Relaxed surfaces of AgVS2O8 (C2/m)

Miller indices refer to the conventional cell with roughly a = 8.2 Å, b = 5.2 Å, c = 7.4 Å, beta = 91.5°. A slab's termination, or an adsorbate's site, needn't be the most stable one. Unless it was free, the lattice is the bulk crystal's, which may come from another functional.

A (001) slab (2 Ag, 16 O, 4 S and 2 V atoms, net moment 4 μB), relaxed in r2SCAN+U with the first 5 atoms held:
24
Lattice="5.1869 0 0 0 8.1465 0 0 0 21.8521" pbc="T T F"
Ag 5.186 0.032 6.32
O 0 2.257 6.792
O 2.594 6.362 6.764
S 0 2.871 8.113
S 2.593 6.908 8.091
O 1.194 3.753 8.234
O 3.994 3.754 8.234
O 1.38 7.794 8.284
O 3.807 7.794 8.285
O 0 1.898 9.217
O 2.593 5.939 9.193
V 2.593 3.979 9.587
V 0 8.111 9.776
O 2.593 2.046 10.1
O 0 6.168 10.297
O 1.208 4.234 11.046
O 3.977 4.235 11.047
O 1.397 0.237 11.139
O 3.79 0.237 11.139
S 2.593 1.124 11.249
S 0 5.101 11.295
O 2.593 1.783 12.542
O 0 5.5 12.684
Ag 2.592 4.047 13.022

A (001) slab with H added as an adsorbate (2 Ag, 1 H, 16 O, 4 S and 2 V atoms, net moment 3 μB), relaxed in r2SCAN+U with the first 5 atoms held:
25
Lattice="5.1869 0 0 0 8.1465 0 0 0 21.8521" pbc="T T F"
Ag 5.186 0.032 6.32
O 0 2.257 6.792
O 2.594 6.362 6.764
S 0 2.871 8.113
S 2.593 6.908 8.091
O 1.214 3.715 8.229
O 4.004 3.752 8.256
O 1.385 7.79 8.291
O 3.814 7.772 8.296
O 5.182 1.886 9.214
O 2.58 5.932 9.205
V 2.583 4.011 9.629
V 0.001 8.129 9.778
O 2.609 2.108 10.082
O 0.005 6.187 10.29
O 1.396 0.313 11.128
O 3.788 0.297 11.137
O 1.132 4.215 11.076
S 2.598 1.184 11.249
O 3.892 4.375 11.178
S 5.156 5.16 11.336
O 2.601 1.86 12.527
O 0.105 5.627 12.696
Ag 2.183 4.09 13.112
H 2.83 4.119 14.576

A (001) slab with H added as an adsorbate (2 Ag, 1 H, 16 O, 4 S and 2 V atoms, net moment 5 μB), relaxed in r2SCAN+U with the first 5 atoms held:
25
Lattice="5.1869 0 0 0 8.1465 0 0 0 21.8521" pbc="T T F"
Ag 5.186 0.032 6.32
O 0 2.257 6.792
O 2.594 6.362 6.764
S 0 2.871 8.113
S 2.593 6.908 8.091
O 3.973 3.74 8.206
O 1.171 3.774 8.276
O 1.396 7.793 8.283
O 3.806 7.781 8.271
O 5.171 1.917 9.231
O 2.6 5.947 9.216
V 2.625 3.985 9.592
V 5.186 8.097 9.755
O 2.571 2.005 10.296
O 0.001 6.178 10.472
O 4.141 4.077 10.982
O 1.344 4.341 11.254
O 3.707 0.232 11.36
O 1.265 0.34 11.447
S 0.021 5.045 11.37
S 2.421 1.221 11.494
H 3.891 7.902 12.183
O 2.579 1.876 12.774
O 4.98 5.403 12.784
Ag 2.864 4.217 13.093

A (001) slab with OH added as an adsorbate (2 Ag, 1 H, 17 O, 4 S and 2 V atoms, net moment 3 μB), relaxed in r2SCAN+U with the first 5 atoms held:
26
Lattice="5.1869 0 0 0 8.1465 0 0 0 21.8521" pbc="T T F"
Ag 5.186 0.032 6.32
O 0 2.257 6.792
O 2.594 6.362 6.764
S 0 2.871 8.113
S 2.593 6.908 8.091
O 3.99 3.737 8.245
O 1.203 3.728 8.252
O 1.382 7.785 8.291
O 3.807 7.781 8.288
O 5.183 1.879 9.209
O 2.596 5.935 9.208
V 2.598 4.023 9.643
V 5.182 8.118 9.768
O 2.597 2.112 10.09
O 0.007 6.173 10.229
O 1.383 0.311 11.132
O 3.777 0.286 11.129
O 1.23 4.309 11.13
O 3.989 4.292 11.11
S 2.588 1.171 11.241
S 0.007 5.181 11.319
O 2.593 1.841 12.529
O 0.001 5.715 12.647
Ag 2.614 3.935 13.15
H 3.678 5.948 14.09
O 2.807 5.565 14.294

A (001) slab with O added as an adsorbate (2 Ag, 17 O, 4 S and 2 V atoms, net moment 4 μB), relaxed in r2SCAN+U with the first 5 atoms held:
25
Lattice="5.1869 0 0 0 8.1465 0 0 0 21.8521" pbc="T T F"
Ag 5.186 0.032 6.32
O 0 2.257 6.792
O 2.594 6.362 6.764
S 0 2.871 8.113
S 2.593 6.908 8.091
O 1.209 3.743 8.209
O 4.009 3.767 8.262
O 1.386 7.803 8.285
O 3.816 7.779 8.287
O 0.016 1.903 9.218
O 2.579 5.935 9.192
V 2.558 3.973 9.595
V 0.011 8.124 9.783
O 2.634 2.057 10.119
O 0.018 6.184 10.375
O 1.066 4.121 10.982
O 3.777 0.19 11.099
O 1.387 0.279 11.142
O 3.837 4.331 11.113
S 5.128 5.031 11.242
S 2.616 1.117 11.257
O 2.687 1.739 12.56
O 5.123 5.352 12.756
O 1.295 5.668 13.24
Ag 2.266 3.771 13.344

A (001) slab with O added as an adsorbate (2 Ag, 17 O, 4 S and 2 V atoms, net moment 2 μB), relaxed in r2SCAN+U with the first 5 atoms held:
25
Lattice="5.1869 0 0 0 8.1465 0 0 0 21.8521" pbc="T T F"
Ag 5.186 0.032 6.32
O 0 2.257 6.792
O 2.594 6.362 6.764
S 0 2.871 8.113
S 2.593 6.908 8.091
O 1.232 3.714 8.23
O 4.029 3.777 8.259
O 1.396 7.809 8.281
O 3.821 7.773 8.286
O 5.181 1.884 9.21
O 2.568 5.94 9.197
V 2.568 3.999 9.614
V 5.184 8.106 9.765
O 2.605 2.071 10.075
O 5.181 6.155 10.236
O 3.764 0.245 11.124
O 1.372 0.287 11.134
O 1.129 4.209 11.067
O 3.891 4.308 11.087
S 2.587 1.144 11.224
S 5.153 5.142 11.301
O 2.599 1.829 12.509
O 5.166 5.623 12.648
Ag 2.565 3.935 13.097
O 2.527 5.422 14.38

A (001) slab with O2H added as an adsorbate (2 Ag, 1 H, 18 O, 4 S and 2 V atoms, net moment 3 μB), relaxed in r2SCAN+U with the first 5 atoms held:
27
Lattice="5.1869 0 0 0 8.1465 0 0 0 21.8521" pbc="T T F"
Ag 5.186 0.032 6.32
O 0 2.257 6.792
O 2.594 6.362 6.764
S 0 2.871 8.113
S 2.593 6.908 8.091
O 1.2 3.745 8.241
O 3.997 3.758 8.245
O 1.384 7.802 8.278
O 3.807 7.797 8.275
O 5.184 1.895 9.216
O 2.592 5.946 9.197
V 2.592 3.983 9.607
V 5.185 8.102 9.753
O 2.592 2.039 10.106
O 0.001 6.139 10.201
O 1.384 0.227 11.136
O 3.778 0.199 11.113
O 1.192 4.233 11.051
O 3.965 4.256 11.07
S 2.593 1.101 11.238
S 5.182 5.116 11.246
O 2.616 1.738 12.542
O 5.182 5.624 12.605
Ag 2.545 3.842 13.202
H 1.094 6.314 13.594
O 1.755 6.605 14.29
O 2.525 5.556 14.529

A (001) slab with O2H added as an adsorbate (2 Ag, 1 H, 18 O, 4 S and 2 V atoms, net moment 5 μB), relaxed in r2SCAN+U with the first 5 atoms held:
27
Lattice="5.1869 0 0 0 8.1465 0 0 0 21.8521" pbc="T T F"
Ag 5.186 0.032 6.32
O 0 2.257 6.792
O 2.594 6.362 6.764
S 0 2.871 8.113
S 2.593 6.908 8.091
O 3.991 3.75 8.241
O 1.194 3.751 8.246
O 1.384 7.8 8.278
O 3.806 7.798 8.277
O 0 1.893 9.214
O 2.595 5.943 9.195
V 2.595 3.98 9.607
V 5.186 8.104 9.755
O 2.596 2.037 10.104
O 0.004 6.141 10.201
O 1.389 0.222 11.127
O 3.783 0.209 11.129
O 3.988 4.242 11.053
O 1.216 4.253 11.073
S 2.59 1.102 11.24
S 0.002 5.118 11.247
O 2.591 1.75 12.539
O 0.003 5.629 12.605
Ag 2.597 3.872 13.189
H 4.08 6.356 13.549
O 3.406 6.655 14.229
O 2.664 5.594 14.501
